Relaxed surfaces of MgTi5O10 (P21/m)

Miller indices refer to the conventional cell with roughly a = 5.2 Å, b = 10.0 Å, c = 7.5 Å, beta = 109.4°. A slab's termination, or an adsorbate's site, needn't be the most stable one. Unless it was free, the lattice is the bulk crystal's, which may come from another functional.

A (001) slab with H added as an adsorbate (1 H, 4 Mg, 40 O and 20 Ti atoms, net moment 3 μB), relaxed in r2SCAN+U with the first 19 atoms held:
65
Lattice="5.2458 0 0 0 10.0247 0 0 0 27.6023" pbc="T T F"
O 3.24 4.663 6.254
O 3.209 8.385 6.251
O 2.434 1.649 6.54
Mg 2.264 6.568 6.674
Ti 1.803 9.684 6.809
Ti 1.887 3.407 6.929
O 0.856 5.18 6.914
O 0.798 7.905 6.952
O 5.231 0.217 7.28
O 0.096 2.935 7.461
Ti 4.514 4.724 7.633
Ti 4.471 8.445 7.616
Ti 3.975 1.559 7.917
O 3.736 6.547 8.09
O 2.913 3.396 8.422
O 2.931 9.81 8.406
O 4.77 4.752 9.679
O 4.746 8.433 9.659
O 4.012 1.541 9.978
Ti 3.72 6.583 10.109
Ti 3.194 9.777 10.324
Ti 3.192 3.422 10.399
O 2.358 7.948 10.602
O 2.336 5.297 10.663
O 1.547 0.205 10.94
O 1.486 2.99 10.991
Ti 0.707 4.708 11.255
Ti 0.7 8.468 11.255
Mg 0.187 1.576 11.486
O 5.158 6.599 11.535
O 4.358 9.758 11.876
O 4.379 3.443 11.975
O 0.93 8.465 13.13
O 0.936 4.738 13.222
O 0.138 1.588 13.568
Mg 5.103 6.597 13.598
Ti 4.604 3.454 13.847
Ti 4.601 9.71 13.846
O 3.745 5.224 14.147
O 3.821 8.007 14.136
O 2.975 0.285 14.46
O 2.939 2.946 14.505
Ti 2.111 8.44 14.747
Ti 2.104 4.777 14.769
Ti 1.589 1.57 14.975
O 1.254 6.555 15.095
O 0.548 3.435 15.438
O 0.547 9.753 15.427
O 2.353 4.849 16.693
O 2.315 8.313 16.75
O 1.566 1.568 16.975
Ti 1.237 6.583 17.132
Ti 0.819 9.715 17.45
Ti 0.811 3.411 17.459
O 5.244 5.197 17.802
O 5.243 7.931 17.84
O 4.465 0.25 18.076
O 4.503 2.869 18.17
Ti 3.493 4.587 18.267
Ti 3.477 8.571 18.267
Mg 3.015 1.562 18.402
O 2.067 3.36 18.842
O 2.688 6.563 18.761
O 2.044 9.811 18.859
H 2.28 6.564 19.632

A (001) slab with H added as an adsorbate (1 H, 4 Mg, 40 O and 20 Ti atoms, net moment 3 μB), relaxed in r2SCAN+U with the first 19 atoms held:
65
Lattice="5.2458 0 0 0 10.0247 0 0 0 27.6023" pbc="T T F"
O 3.24 4.663 6.254
O 3.209 8.385 6.251
O 2.434 1.649 6.54
Mg 2.264 6.568 6.674
Ti 1.803 9.684 6.809
Ti 1.887 3.407 6.929
O 0.856 5.18 6.914
O 0.798 7.905 6.952
O 5.231 0.217 7.28
O 0.096 2.935 7.461
Ti 4.514 4.724 7.633
Ti 4.471 8.445 7.616
Ti 3.975 1.559 7.917
O 3.736 6.547 8.09
O 2.913 3.396 8.422
O 2.931 9.81 8.406
O 4.77 4.752 9.679
O 4.746 8.433 9.659
O 4.012 1.541 9.978
Ti 3.717 6.579 10.11
Ti 3.188 9.781 10.323
Ti 3.197 3.425 10.4
O 2.353 7.949 10.6
O 2.337 5.3 10.663
O 1.542 0.203 10.941
O 1.492 2.994 11.001
Ti 0.691 8.461 11.245
Ti 0.707 4.708 11.26
Mg 0.191 1.58 11.486
O 5.155 6.603 11.535
O 4.354 9.753 11.873
O 4.395 3.443 11.975
O 0.912 8.457 13.132
O 0.944 4.768 13.227
O 0.147 1.57 13.564
Mg 5.109 6.594 13.617
Ti 4.593 9.726 13.837
Ti 4.604 3.458 13.855
O 3.815 8.004 14.13
O 3.743 5.217 14.15
O 2.963 0.284 14.437
O 2.945 2.936 14.519
Ti 2.108 8.433 14.71
Ti 2.102 4.771 14.783
Ti 1.583 1.57 14.996
O 1.276 6.553 15.146
O 0.547 3.409 15.394
O 0.532 9.772 15.441
O 2.387 4.807 16.719
O 2.364 8.404 16.7
O 1.597 1.556 17.035
Ti 1.286 6.567 17.21
Ti 0.919 3.518 17.451
Ti 0.781 9.764 17.453
O 5.189 7.965 17.701
O 5.238 5.219 17.826
O 4.421 0.21 18.126
Ti 3.391 8.438 18.188
Ti 3.431 4.724 18.443
Mg 3.011 1.557 18.523
O 2.803 6.692 18.624
O 4.635 2.875 18.706
O 2.053 9.696 18.872
O 2.184 3.378 18.99
H 5.155 2.791 19.514

A (001) slab with H added as an adsorbate (1 H, 4 Mg, 40 O and 20 Ti atoms, net moment 1 μB), relaxed in r2SCAN+U with the first 19 atoms held:
65
Lattice="5.2458 0 0 0 10.0247 0 0 0 27.6023" pbc="T T F"
O 3.24 4.663 6.254
O 3.209 8.385 6.251
O 2.434 1.649 6.54
Mg 2.264 6.568 6.674
Ti 1.803 9.684 6.809
Ti 1.887 3.407 6.929
O 0.856 5.18 6.914
O 0.798 7.905 6.952
O 5.231 0.217 7.28
O 0.096 2.935 7.461
Ti 4.514 4.724 7.633
Ti 4.471 8.445 7.616
Ti 3.975 1.559 7.917
O 3.736 6.547 8.09
O 2.913 3.396 8.422
O 2.931 9.81 8.406
O 4.77 4.752 9.679
O 4.746 8.433 9.659
O 4.012 1.541 9.978
Ti 3.719 6.578 10.11
Ti 3.191 9.779 10.323
Ti 3.194 3.424 10.4
O 2.355 7.947 10.596
O 2.337 5.298 10.667
O 1.545 0.203 10.94
O 1.489 2.992 10.995
Ti 0.694 8.463 11.242
Ti 0.708 4.709 11.264
Mg 0.19 1.578 11.484
O 5.158 6.599 11.537
O 4.359 9.757 11.871
O 4.385 3.446 11.978
O 0.918 8.461 13.125
O 0.943 4.749 13.234
O 0.146 1.58 13.563
Mg 5.112 6.59 13.615
Ti 4.598 9.724 13.838
Ti 4.605 3.456 13.853
O 3.814 8.003 14.111
O 3.759 5.214 14.171
O 2.968 0.287 14.436
O 2.945 2.934 14.509
Ti 2.11 8.437 14.699
Ti 2.112 4.764 14.793
Ti 1.581 1.568 14.99
O 1.293 6.559 15.122
O 0.555 3.411 15.43
O 0.534 9.764 15.423
O 2.331 4.789 16.71
O 2.383 8.411 16.68
O 1.53 1.551 17.021
Ti 1.312 6.578 17.174
Ti 0.824 3.462 17.458
Ti 0.773 9.746 17.461
O 5.197 7.954 17.643
O 5.225 5.24 17.717
O 4.43 2.965 18.107
O 4.427 0.182 18.169
Ti 3.402 8.424 18.176
Mg 3.017 1.576 18.44
Ti 3.526 4.685 18.409
O 2.856 6.638 18.522
O 2.043 3.396 18.825
O 2.053 9.675 18.841
H 3.819 4.828 20.08

A (001) slab with H added as an adsorbate (1 H, 4 Mg, 40 O and 20 Ti atoms, net moment 3 μB), relaxed in r2SCAN+U with the first 19 atoms held:
65
Lattice="5.2458 0 0 0 10.0247 0 0 0 27.6023" pbc="T T F"
O 3.24 4.663 6.254
O 3.209 8.385 6.251
O 2.434 1.649 6.54
Mg 2.264 6.568 6.674
Ti 1.803 9.684 6.809
Ti 1.887 3.407 6.929
O 0.856 5.18 6.914
O 0.798 7.905 6.952
O 5.231 0.217 7.28
O 0.096 2.935 7.461
Ti 4.514 4.724 7.633
Ti 4.471 8.445 7.616
Ti 3.975 1.559 7.917
O 3.736 6.547 8.09
O 2.913 3.396 8.422
O 2.931 9.81 8.406
O 4.77 4.752 9.679
O 4.746 8.433 9.659
O 4.012 1.541 9.978
Ti 3.72 6.58 10.11
Ti 3.186 9.777 10.315
Ti 3.195 3.425 10.401
O 2.356 7.947 10.602
O 2.336 5.301 10.666
O 1.545 0.204 10.942
O 1.491 2.995 10.998
Ti 0.705 4.713 11.262
Ti 0.7 8.46 11.259
Mg 0.192 1.583 11.482
O 5.154 6.601 11.542
O 4.353 9.754 11.863
O 4.391 3.449 11.975
O 0.923 8.456 13.141
O 0.933 4.756 13.233
O 0.135 1.581 13.559
Mg 5.116 6.598 13.626
Ti 4.56 9.718 13.801
Ti 4.607 3.461 13.855
O 3.809 8.006 14.14
O 3.753 5.22 14.166
O 2.94 0.283 14.425
O 2.93 2.938 14.481
Ti 2.104 4.778 14.786
Ti 2.111 8.447 14.76
Ti 1.581 1.594 14.973
O 1.303 6.568 15.133
O 0.538 3.41 15.433
O 0.496 9.766 15.412
O 2.363 4.757 16.686
O 2.321 8.472 16.776
O 1.585 1.527 16.994
Ti 1.37 6.577 17.207
Ti 0.736 9.789 17.315
Ti 0.814 3.503 17.507
O 0.072 5.271 17.776
O 0.063 7.98 17.853
O 4.413 0.26 18.002
O 4.472 2.991 18.217
Ti 3.467 4.745 18.325
Ti 3.534 8.409 18.282
Mg 3.04 1.652 18.376
O 2.838 6.562 18.641
O 2.018 3.358 18.865
O 2.046 9.852 19.056
H 1.525 9.738 19.854

A (001) slab with H added as an adsorbate (1 H, 4 Mg, 40 O and 20 Ti atoms, net moment 3 μB), relaxed in r2SCAN+U with the first 19 atoms held:
65
Lattice="5.2458 0 0 0 10.0247 0 0 0 27.6023" pbc="T T F"
O 3.24 4.663 6.254
O 3.209 8.385 6.251
O 2.434 1.649 6.54
Mg 2.264 6.568 6.674
Ti 1.803 9.684 6.809
Ti 1.887 3.407 6.929
O 0.856 5.18 6.914
O 0.798 7.905 6.952
O 5.231 0.217 7.28
O 0.096 2.935 7.461
Ti 4.514 4.724 7.633
Ti 4.471 8.445 7.616
Ti 3.975 1.559 7.917
O 3.736 6.547 8.09
O 2.913 3.396 8.422
O 2.931 9.81 8.406
O 4.77 4.752 9.679
O 4.746 8.433 9.659
O 4.012 1.541 9.978
Ti 3.718 6.578 10.11
Ti 3.191 9.779 10.32
Ti 3.192 3.427 10.401
O 2.355 7.947 10.594
O 2.334 5.299 10.666
O 1.547 0.202 10.943
O 1.488 2.994 10.996
Ti 0.697 8.458 11.248
Ti 0.702 4.71 11.264
Mg 0.192 1.58 11.482
O 5.154 6.596 11.538
O 4.363 9.753 11.865
O 4.383 3.463 11.976
O 0.917 8.443 13.123
O 0.943 4.749 13.241
O 0.138 1.602 13.551
Mg 5.113 6.6 13.626
Ti 4.58 9.717 13.826
Ti 4.613 3.449 13.856
O 3.808 8.009 14.143
O 3.757 5.228 14.17
O 2.96 0.299 14.425
O 2.946 2.948 14.5
Ti 2.092 8.44 14.736
Ti 2.12 4.772 14.781
Ti 1.583 1.575 14.981
O 1.286 6.552 15.148
O 0.513 9.782 15.358
O 0.549 3.407 15.457
O 2.367 4.779 16.704
O 2.313 8.441 16.768
O 1.626 1.531 17.018
Ti 1.297 6.525 17.203
Ti 0.687 9.748 17.4
Ti 0.842 3.378 17.478
O 5.091 7.818 17.618
O 0.055 5.17 17.848
O 4.52 2.827 18.133
Ti 3.442 8.312 18.199
O 4.329 0.046 18.305
Ti 3.488 4.625 18.31
Mg 3.038 1.541 18.457
O 2.792 6.607 18.642
O 2.109 3.352 18.883
O 2 9.705 19.123
H 1.471 9.48 19.891

A (001) slab with H added as an adsorbate (1 H, 4 Mg, 40 O and 20 Ti atoms, net moment 3 μB), relaxed in r2SCAN+U with the first 19 atoms held:
65
Lattice="5.2458 0 0 0 10.0247 0 0 0 27.6023" pbc="T T F"
O 3.24 4.663 6.254
O 3.209 8.385 6.251
O 2.434 1.649 6.54
Mg 2.264 6.568 6.674
Ti 1.803 9.684 6.809
Ti 1.887 3.407 6.929
O 0.856 5.18 6.914
O 0.798 7.905 6.952
O 5.231 0.217 7.28
O 0.096 2.935 7.461
Ti 4.514 4.724 7.633
Ti 4.471 8.445 7.616
Ti 3.975 1.559 7.917
O 3.736 6.547 8.09
O 2.913 3.396 8.422
O 2.931 9.81 8.406
O 4.77 4.752 9.679
O 4.746 8.433 9.659
O 4.012 1.541 9.978
Ti 3.719 6.581 10.109
Ti 3.197 9.774 10.325
Ti 3.184 3.424 10.395
O 2.356 7.945 10.594
O 2.333 5.299 10.666
O 1.553 0.2 10.947
O 1.482 2.995 11
Ti 0.704 4.717 11.265
Ti 0.697 8.461 11.253
Mg 0.193 1.572 11.481
O 5.154 6.597 11.54
O 4.371 9.75 11.871
O 4.367 3.462 11.965
O 0.928 8.441 13.125
O 0.924 4.751 13.246
O 0.136 1.603 13.553
Mg 5.116 6.596 13.631
Ti 4.572 3.447 13.825
Ti 4.607 9.717 13.851
O 3.819 8.008 14.134
O 3.743 5.236 14.192
O 2.975 0.303 14.433
O 2.907 2.956 14.464
Ti 2.107 8.432 14.734
Ti 2.107 4.783 14.797
Ti 1.588 1.556 14.98
O 1.29 6.542 15.168
O 0.484 3.409 15.447
O 0.554 9.767 15.368
O 2.326 4.683 16.733
O 2.417 8.398 16.725
O 1.616 1.628 17.015
Ti 1.322 6.609 17.245
Ti 0.731 3.379 17.357
Ti 0.849 9.695 17.477
O 5.239 7.836 17.835
O 0.122 5.159 17.891
O 4.417 0.139 18.063
O 4.394 2.928 18.099
Ti 3.431 8.472 18.245
Ti 3.532 4.782 18.279
Mg 3.044 1.485 18.433
O 2.865 6.583 18.617
O 2.012 3.299 19.03
O 2.184 9.681 18.981
H 1.547 3.527 19.839

A (001) slab with H added as an adsorbate (1 H, 4 Mg, 40 O and 20 Ti atoms, net moment 3 μB), relaxed in r2SCAN+U with the first 19 atoms held:
65
Lattice="5.2458 0 0 0 10.0247 0 0 0 27.6023" pbc="T T F"
O 3.24 4.663 6.254
O 3.209 8.385 6.251
O 2.434 1.649 6.54
Mg 2.264 6.568 6.674
Ti 1.803 9.684 6.809
Ti 1.887 3.407 6.929
O 0.856 5.18 6.914
O 0.798 7.905 6.952
O 5.231 0.217 7.28
O 0.096 2.935 7.461
Ti 4.514 4.724 7.633
Ti 4.471 8.445 7.616
Ti 3.975 1.559 7.917
O 3.736 6.547 8.09
O 2.913 3.396 8.422
O 2.931 9.81 8.406
O 4.77 4.752 9.679
O 4.746 8.433 9.659
O 4.012 1.541 9.978
Ti 3.721 6.586 10.109
Ti 3.196 9.771 10.327
Ti 3.184 3.42 10.392
O 2.358 7.946 10.606
O 2.333 5.299 10.66
O 1.552 0.201 10.95
O 1.483 2.993 10.996
Ti 0.707 4.718 11.256
Ti 0.696 8.466 11.265
Mg 0.191 1.571 11.48
O 5.155 6.6 11.542
O 4.364 9.75 11.878
O 4.37 3.45 11.957
O 0.93 8.451 13.147
O 0.922 4.748 13.229
O 0.132 1.59 13.557
Mg 5.117 6.598 13.623
Ti 4.568 3.445 13.811
Ti 4.606 9.708 13.856
O 3.821 8.007 14.148
O 3.744 5.23 14.165
O 2.9 2.947 14.445
O 2.968 0.288 14.455
Ti 2.106 4.784 14.77
Ti 2.115 8.45 14.763
Ti 1.58 1.557 14.975
O 1.305 6.547 15.137
O 0.484 3.42 15.423
O 0.54 9.781 15.434
O 2.332 4.682 16.698
O 2.351 8.402 16.734
O 1.586 1.628 16.992
Ti 1.371 6.607 17.205
Ti 0.729 3.415 17.33
Ti 0.845 9.694 17.496
O 0.077 7.919 17.823
O 0.127 5.193 17.855
O 4.39 2.953 18.04
O 4.511 0.217 18.192
Ti 3.536 4.802 18.258
Ti 3.497 8.491 18.297
Mg 3.047 1.529 18.383
O 2.892 6.562 18.577
O 2.072 9.82 18.866
O 2.011 3.319 18.996
H 1.555 3.514 19.818

A (001) slab with H added as an adsorbate (1 H, 4 Mg, 40 O and 20 Ti atoms, net moment 1 μB), relaxed in r2SCAN+U with the first 19 atoms held:
65
Lattice="5.2458 0 0 0 10.0247 0 0 0 27.6023" pbc="T T F"
O 3.24 4.663 6.254
O 3.209 8.385 6.251
O 2.434 1.649 6.54
Mg 2.264 6.568 6.674
Ti 1.803 9.684 6.809
Ti 1.887 3.407 6.929
O 0.856 5.18 6.914
O 0.798 7.905 6.952
O 5.231 0.217 7.28
O 0.096 2.935 7.461
Ti 4.514 4.724 7.633
Ti 4.471 8.445 7.616
Ti 3.975 1.559 7.917
O 3.736 6.547 8.09
O 2.913 3.396 8.422
O 2.931 9.81 8.406
O 4.77 4.752 9.679
O 4.746 8.433 9.659
O 4.012 1.541 9.978
Ti 3.72 6.58 10.11
Ti 3.185 9.778 10.316
Ti 3.194 3.425 10.4
O 2.355 7.947 10.602
O 2.336 5.3 10.666
O 1.544 0.202 10.943
O 1.49 2.993 10.997
Ti 0.705 4.71 11.263
Ti 0.697 8.458 11.257
Mg 0.191 1.581 11.482
O 5.156 6.6 11.54
O 4.355 9.753 11.865
O 4.388 3.449 11.975
O 0.917 8.454 13.139
O 0.934 4.751 13.234
O 0.135 1.584 13.56
Mg 5.119 6.599 13.625
Ti 4.564 9.715 13.805
Ti 4.608 3.457 13.852
O 3.811 8.003 14.146
O 3.755 5.22 14.157
O 2.939 0.282 14.417
O 2.933 2.936 14.481
Ti 2.111 4.781 14.783
Ti 2.11 8.444 14.757
Ti 1.583 1.59 14.974
O 1.304 6.566 15.137
O 0.544 3.412 15.443
O 0.488 9.77 15.412
O 2.388 4.769 16.675
O 2.303 8.483 16.761
O 1.592 1.51 16.99
Ti 1.385 6.581 17.208
Ti 0.745 9.734 17.325
Ti 0.84 3.451 17.487
O 0.089 5.218 17.793
O 0.118 7.945 17.871
O 4.4 0.17 18.05
O 4.54 2.896 18.211
Ti 3.514 4.667 18.286
Ti 3.529 8.364 18.274
Mg 3.057 1.595 18.383
O 2.899 6.577 18.566
O 2.105 3.362 18.841
O 2.005 9.862 19.011
H 1.529 9.67 19.822

A (001) slab with H added as an adsorbate (1 H, 4 Mg, 40 O and 20 Ti atoms, net moment 1 μB), relaxed in r2SCAN+U with the first 19 atoms held:
65
Lattice="5.2458 0 0 0 10.0247 0 0 0 27.6023" pbc="T T F"
O 3.24 4.663 6.254
O 3.209 8.385 6.251
O 2.434 1.649 6.54
Mg 2.264 6.568 6.674
Ti 1.803 9.684 6.809
Ti 1.887 3.407 6.929
O 0.856 5.18 6.914
O 0.798 7.905 6.952
O 5.231 0.217 7.28
O 0.096 2.935 7.461
Ti 4.514 4.724 7.633
Ti 4.471 8.445 7.616
Ti 3.975 1.559 7.917
O 3.736 6.547 8.09
O 2.913 3.396 8.422
O 2.931 9.81 8.406
O 4.77 4.752 9.679
O 4.746 8.433 9.659
O 4.012 1.541 9.978
Ti 3.717 6.581 10.109
Ti 3.188 9.779 10.324
Ti 3.195 3.426 10.399
O 2.351 7.947 10.598
O 2.336 5.3 10.659
O 1.543 0.202 10.945
O 1.492 2.994 11.001
Ti 0.689 8.46 11.249
Ti 0.707 4.712 11.259
Mg 0.19 1.579 11.483
O 5.152 6.602 11.537
O 4.356 9.746 11.871
O 4.393 3.455 11.969
O 0.913 8.452 13.135
O 0.946 4.774 13.227
O 0.132 1.57 13.555
Mg 5.109 6.59 13.625
Ti 4.591 3.455 13.848
Ti 4.595 9.722 13.841
O 3.813 7.999 14.129
O 3.744 5.217 14.185
O 2.963 0.282 14.433
O 2.928 2.935 14.493
Ti 2.108 8.431 14.716
Ti 2.093 4.764 14.789
Ti 1.577 1.563 14.981
O 1.29 6.543 15.158
O 0.534 3.418 15.377
O 0.532 9.772 15.434
O 2.398 8.422 16.696
O 2.331 4.735 16.756
O 1.607 1.541 17.019
Ti 1.319 6.556 17.227
Ti 0.754 3.412 17.409
Ti 0.808 9.758 17.47
O 5.211 7.988 17.645
O 0.076 5.334 17.963
O 4.476 0.207 18.214
O 4.357 3.002 18.164
Ti 3.434 8.455 18.178
Ti 3.535 4.775 18.31
Mg 3.036 1.549 18.451
O 2.869 6.696 18.611
O 2.083 9.698 18.868
O 2.044 3.319 19.119
H 1.555 3.547 19.912

A (001) slab (4 Mg, 40 O and 20 Ti atoms, net moment 2 μB), relaxed in r2SCAN+U with the first 19 atoms held:
64
Lattice="5.2458 0 0 0 10.0247 0 0 0 27.6023" pbc="T T F"
O 3.24 4.663 6.254
O 3.209 8.385 6.251
O 2.434 1.649 6.54
Mg 2.264 6.568 6.674
Ti 1.803 9.684 6.809
Ti 1.887 3.407 6.929
O 0.856 5.18 6.914
O 0.798 7.905 6.952
O 5.231 0.217 7.28
O 0.096 2.935 7.461
Ti 4.514 4.724 7.633
Ti 4.471 8.445 7.616
Ti 3.975 1.559 7.917
O 3.736 6.547 8.09
O 2.913 3.396 8.422
O 2.931 9.81 8.406
O 4.77 4.752 9.679
O 4.746 8.433 9.659
O 4.012 1.541 9.978
Ti 3.719 6.579 10.11
Ti 3.191 9.78 10.324
Ti 3.194 3.423 10.401
O 2.355 7.948 10.595
O 2.336 5.298 10.666
O 1.547 0.205 10.942
O 1.487 2.991 10.992
Ti 0.694 8.465 11.242
Ti 0.705 4.707 11.26
Mg 0.189 1.579 11.487
O 5.159 6.598 11.535
O 4.358 9.76 11.871
O 4.385 3.444 11.978
O 0.921 8.461 13.12
O 0.941 4.742 13.228
O 0.147 1.586 13.567
Mg 5.115 6.592 13.612
Ti 4.599 9.721 13.84
Ti 4.61 3.452 13.856
O 3.82 8.007 14.112
O 3.757 5.219 14.15
O 2.969 0.288 14.435
O 2.947 2.939 14.502
Ti 2.111 8.441 14.697
Ti 2.114 4.775 14.774
Ti 1.587 1.573 14.992
O 1.295 6.559 15.113
O 0.554 3.423 15.444
O 0.541 9.764 15.424
O 2.38 4.802 16.684
O 2.396 8.397 16.679
O 1.57 1.54 17.013
Ti 1.341 6.563 17.183
Ti 0.827 3.433 17.479
Ti 0.791 9.731 17.463
O 5.214 7.942 17.644
O 0.061 5.225 17.803
O 4.508 2.891 18.149
O 4.453 0.167 18.182
Ti 3.421 8.415 18.172
Ti 3.491 4.678 18.301
Mg 3.041 1.556 18.422
O 2.866 6.668 18.583
O 2.099 3.385 18.85
O 2.068 9.675 18.84

A (001) slab with CO added as an adsorbate (1 C, 8 Mg, 81 O and 40 Ti atoms), relaxed in r2SCAN+U with the first 38 atoms held:
130
Lattice="-10.4917 0 0 -5.2458 -10.0247 0 0 0 27.6023" pbc="T T F"
O -12.527 -5.339 6.249
O -7.248 -5.282 6.248
O -7.251 -1.603 6.252
O -2.035 -1.547 6.256
O -8.053 -8.534 6.509
O -13.296 -8.377 6.519
Mg -8.207 -3.442 6.672
Mg -2.996 -3.44 6.684
Ti -8.665 -6.567 6.798
Ti -8.665 -0.317 6.804
Ti -13.854 -6.607 6.916
O -9.678 -4.78 6.91
O -9.678 -2.107 6.927
Ti -3.366 -0.277 6.915
O -4.393 -4.834 6.958
O -4.395 -2.045 6.952
O -5.234 -9.821 7.345
O -10.479 -7.087 7.349
O -10.414 -9.802 7.399
O -5.165 -7.103 7.392
Ti -11.23 -5.298 7.62
Ti -6.002 -5.316 7.63
Ti -11.231 -1.585 7.63
Ti -6.003 -1.564 7.631
Ti -6.526 -8.458 7.901
Ti -11.775 -8.443 7.92
O -12.013 -3.444 8.082
O -6.724 -3.443 8.086
O -7.528 -6.663 8.399
O -12.862 -6.644 8.427
O -7.533 -0.222 8.407
O -2.368 -0.226 8.424
O -10.968 -5.287 9.656
O -5.739 -5.288 9.674
O -10.977 -1.601 9.67
O -5.74 -1.595 9.667
O -11.732 -8.505 9.991
O -6.481 -8.418 9.977
Ti -12.024 -3.457 10.112
Ti -6.77 -3.449 10.1
Ti -7.285 -6.635 10.32
Ti -7.269 -0.255 10.327
Ti -12.562 -6.613 10.401
Ti -2.074 -0.275 10.398
O -8.135 -4.791 10.593
O -8.141 -2.101 10.59
O -2.919 -2.142 10.646
O -2.914 -4.74 10.676
O -14.185 -9.837 10.927
O -8.944 -7.083 10.901
O -9.007 -9.876 11.036
O -3.775 -7.037 11.026
Ti -9.785 -1.553 11.22
Ti -9.789 -5.335 11.252
Ti -4.556 -5.315 11.271
Ti -4.545 -1.582 11.274
Mg -10.294 -8.454 11.484
Mg -5.062 -8.454 11.481
O -10.543 -3.452 11.519
O -5.366 -3.424 11.546
O -11.271 -6.612 11.91
O -6.208 -6.573 11.914
O -6.155 -0.332 11.904
O -0.818 -0.264 11.919
O -9.569 -1.569 13.142
O -9.505 -5.341 13.168
O -4.419 -5.267 13.184
O -4.299 -1.625 13.238
O -10.362 -8.493 13.551
O -5.159 -8.419 13.552
Mg -5.397 -3.452 13.643
Mg -10.637 -3.431 13.587
Ti -11.131 -6.568 13.834
Ti -0.656 -0.307 13.82
Ti -5.939 -6.573 13.857
Ti -5.903 -0.294 13.856
O -11.922 -4.845 14.091
O -6.736 -2.058 14.091
O -1.511 -2.05 14.127
O -6.733 -4.833 14.249
O -12.803 -9.786 14.392
O -12.788 -7.155 14.387
O -7.569 -9.803 14.506
O -7.581 -7.125 14.474
Ti -3.13 -5.291 14.708
Ti -8.397 -1.673 14.71
Ti -8.428 -5.21 14.821
Ti -3.137 -1.568 14.806
Ti -14.162 -8.436 14.945
O -9.074 -3.429 14.896
Ti -8.948 -8.432 15.002
O -3.979 -3.411 15.218
O -9.938 -0.262 15.3
O -9.982 -6.602 15.405
O -4.736 -6.625 15.416
O -4.721 -0.275 15.41
O -8.006 -1.453 16.559
O -8.26 -5.348 16.709
O -2.855 -5.337 16.683
O -2.926 -1.627 16.739
O -8.974 -8.461 17.018
O -14.188 -8.439 16.99
Ti -3.997 -3.428 17.185
O -10.658 -2.193 17.305
Ti -9.737 -0.358 17.329
Ti -4.475 -6.657 17.428
Ti -9.672 -6.578 17.5
Ti -4.396 -0.303 17.512
O -5.211 -4.784 17.665
O -5.257 -2.15 17.697
O -11.412 -7.113 17.906
O -6.073 -7.077 18.114
Ti -7.135 -1.563 18.135
O -11.305 -9.908 18.155
O -6.076 -9.931 18.221
Ti -12.395 -5.432 18.217
Ti -7.088 -5.278 18.216
O -10.556 -4.874 18.194
Mg -12.723 -8.539 18.387
Mg -7.477 -8.493 18.465
O -2.63 -3.552 18.475
Ti -1.691 -1.606 18.456
Ti -9.796 -3.154 18.627
O -7.757 -3.333 18.68
O -8.466 -6.657 18.871
O -13.712 -6.611 18.888
O -8.386 -0.432 18.872
O -3.266 -0.254 18.894
C -10.984 -2.477 20.051
O -1.434 -1.847 20.515
